Relaxed structures: Immm Na2PtO2(010) on P-3m1 ZrS2(0001)

2 cells of Na2PtO2(010) on 5 of ZrS2(0001), with [100] along [1-100]; the film is strained by +1.6% and −1.7% in the plane and +0.4% along its normal. The learned potential PET-MAD placed the film on the substrate, for up to three pairs of terminations. DFT then relaxed up to 6 Å on each side of the interface, with the rest of the substrate held and the rest of the film rigid, and the same atoms of each slab alone.

The interface (32 Na, 32 O, 16 Pt, 40 S and 20 Zr atoms), relaxed in r2SCAN+rVV10:
140
Lattice="0 6.3703 0 -9.1947 -3.1851 0 0 0 53.76" pbc="T T F"
S -7.357 -2.131 7.413
S -5.518 1.054 7.413
S -1.84 1.054 7.413
S -3.679 4.239 7.413
S -0.001 4.239 7.413
Zr -7.359 -0.013 8.852
Zr -3.682 -0.012 8.852
Zr -5.521 3.173 8.852
Zr -1.843 3.173 8.852
Zr -0.004 6.358 8.852
S -5.517 -1.066 10.285
S -7.356 2.12 10.285
S -3.678 2.12 10.285
S 0 2.119 10.285
S -1.839 5.305 10.285
S -7.356 -2.123 13.207
S -5.517 1.062 13.207
S -1.839 1.062 13.207
S -3.678 4.247 13.207
S 0 4.247 13.207
Zr -7.356 0 14.648
Zr -3.678 0 14.648
Zr 0 0 14.648
Zr -5.517 3.185 14.648
Zr -1.839 3.185 14.648
S -5.517 -1.062 16.089
S -7.356 2.123 16.089
S -3.678 2.123 16.089
S 0 2.123 16.089
S -1.839 5.309 16.089
S -7.356 -2.123 19.064
S -5.517 1.062 19.064
S -1.839 1.062 19.064
S -3.678 4.247 19.064
S 0 4.247 19.064
Zr -7.356 0 20.505
Zr -3.678 0 20.505
Zr 0 0 20.505
Zr -5.517 3.185 20.505
Zr -1.839 3.185 20.505
S -5.517 -1.062 21.945
S -7.356 2.123 21.945
S -3.678 2.123 21.945
S 0 2.123 21.945
S -1.839 5.309 21.945
S -7.388 -2.126 24.843
S -5.485 1.058 24.843
S -1.841 1.054 24.899
S -3.648 4.253 24.875
S -0.032 4.255 24.876
Zr -7.332 0.024 26.264
Zr -3.698 -0.003 26.313
Zr -9.17 3.186 26.314
Zr -5.54 3.206 26.265
Zr -1.837 3.174 26.301
S -5.533 -1.067 27.717
S -7.335 2.119 27.716
S -9.188 -1.04 27.787
S -3.678 2.144 27.795
S -1.84 5.321 27.897
Na -3.688 4.215 30.202
Na -0.148 4.215 30.228
Na -3.663 1.023 30.402
Na -0.173 1.021 30.396
Pt -6.516 -2.142 30.634
O -7.746 -0.551 30.617
O -5.254 -0.546 30.63
Pt -6.512 1.043 30.633
O -7.776 2.639 30.623
O -5.282 2.635 30.608
Pt -1.914 2.63 32.648
O -3.207 4.22 32.616
O -0.622 4.22 32.623
Pt -1.915 -0.559 32.656
O -3.209 1.037 32.692
O -0.62 1.036 32.694
Na -4.885 -0.568 32.801
Na -8.137 -0.549 32.797
Na -8.137 2.62 32.799
Na -4.887 2.638 32.791
O -7.81 -0.552 35.046
O -5.211 -0.556 35.048
Na -3.512 1.038 34.992
Na -0.314 1.038 34.993
O -7.81 2.629 35.046
O -5.211 2.633 35.044
Na -3.507 4.223 34.974
Na -0.319 4.224 34.976
Pt -6.511 -2.147 35.058
Pt -6.509 1.038 35.058
Na -8.129 -0.552 37.288
Na -4.891 -0.557 37.288
Pt -1.912 -0.552 37.286
O -3.209 1.03 37.289
O -0.616 1.048 37.289
Na -8.129 2.634 37.288
Na -4.891 2.628 37.288
Pt -1.912 2.633 37.286
O -3.209 4.215 37.289
O -0.616 4.233 37.289
Pt -6.51 -2.145 39.564
O -7.807 -0.562 39.566
O -5.214 -0.544 39.567
Pt -6.51 1.04 39.564
Na -3.531 1.041 39.566
Na -0.294 1.036 39.566
O -7.807 2.623 39.566
O -5.214 2.641 39.567
Na -3.531 4.226 39.566
Na -0.294 4.221 39.566
Na -8.129 -0.552 41.843
Na -4.891 -0.557 41.844
Pt -1.912 -0.552 41.842
O -3.209 1.03 41.844
O -0.616 1.048 41.844
Na -8.129 2.634 41.843
Na -4.891 2.628 41.844
Pt -1.912 2.633 41.842
O -3.209 4.215 41.844
O -0.616 4.233 41.844
O -7.806 -0.553 44.129
O -5.214 -0.553 44.132
Na -3.496 1.037 44.101
Na -0.329 1.041 44.103
O -7.806 2.633 44.129
O -5.214 2.632 44.132
Na -3.496 4.222 44.101
Na -0.329 4.226 44.103
Pt -6.51 -2.145 44.167
Pt -6.51 1.04 44.167
Na -8.282 -0.551 46.349
Pt -1.909 -0.551 46.347
Na -8.282 2.634 46.349
Pt -1.909 2.634 46.347
Na -4.731 -0.554 46.351
O -3.189 1.041 46.38
O -0.629 1.041 46.386
Na -4.731 2.631 46.351
O -3.189 4.226 46.38
O -0.629 4.226 46.386

The strained slab of Immm Na2PtO2(010) alone (32 Na, 32 O and 16 Pt atoms), relaxed in r2SCAN+rVV10:
80
Lattice="0 6.3703 0 -9.1947 -3.1851 0 0 0 30.24" pbc="T T F"
Pt -6.507 -2.139 7.202
O -7.805 -0.546 7.173
O -5.209 -0.546 7.172
Pt -6.507 1.047 7.202
Na -3.704 1.047 7.185
Na -0.115 1.047 7.185
O -7.805 2.639 7.173
O -5.209 2.639 7.172
Na -3.704 4.232 7.185
Na -0.115 4.232 7.184
Na -8.061 -0.546 9.428
Na -4.955 -0.547 9.428
Pt -1.911 -0.546 9.356
O -3.204 1.046 9.398
O -0.618 1.046 9.397
Na -8.061 2.639 9.428
Na -4.955 2.638 9.428
Pt -1.911 2.639 9.356
O -3.204 4.231 9.398
O -0.618 4.231 9.396
Pt -6.509 -2.138 11.723
O -7.808 -0.546 11.711
O -5.211 -0.546 11.711
Pt -6.509 1.047 11.723
Na -3.53 1.047 11.689
Na -0.294 1.047 11.688
O -7.808 2.639 11.711
O -5.211 2.639 11.711
Na -3.53 4.232 11.689
Na -0.294 4.232 11.688
Na -8.128 -0.544 13.971
Na -4.89 -0.55 13.971
Pt -1.911 -0.545 13.969
O -3.209 1.038 13.971
O -0.616 1.056 13.972
Na -8.128 2.641 13.971
Na -4.89 2.635 13.971
Pt -1.911 2.64 13.969
O -3.209 4.223 13.971
O -0.616 4.241 13.972
Pt -6.509 -2.137 16.247
O -7.806 -0.555 16.249
O -5.213 -0.537 16.25
Pt -6.509 1.048 16.247
Na -3.531 1.048 16.248
Na -0.293 1.043 16.249
O -7.806 2.63 16.249
O -5.213 2.648 16.25
Na -3.531 4.234 16.248
Na -0.293 4.228 16.249
Na -8.128 -0.544 18.526
Na -4.89 -0.55 18.527
Pt -1.911 -0.545 18.524
O -3.209 1.038 18.527
O -0.616 1.056 18.527
Na -8.128 2.641 18.526
Na -4.89 2.635 18.527
Pt -1.911 2.64 18.524
O -3.209 4.223 18.527
O -0.616 4.241 18.527
Pt -6.509 -2.138 20.85
O -7.805 -0.545 20.812
O -5.213 -0.545 20.815
Pt -6.509 1.048 20.85
Na -3.495 1.045 20.784
Na -0.328 1.048 20.786
O -7.805 2.64 20.812
O -5.213 2.64 20.815
Na -3.495 4.23 20.784
Na -0.328 4.233 20.786
Na -8.281 -0.544 23.032
Na -4.73 -0.547 23.034
Pt -1.908 -0.544 23.03
Na -8.281 2.642 23.032
Na -4.73 2.638 23.034
Pt -1.908 2.641 23.03
O -3.188 1.048 23.063
O -0.628 1.048 23.069
O -3.188 4.233 23.063
O -0.628 4.233 23.069
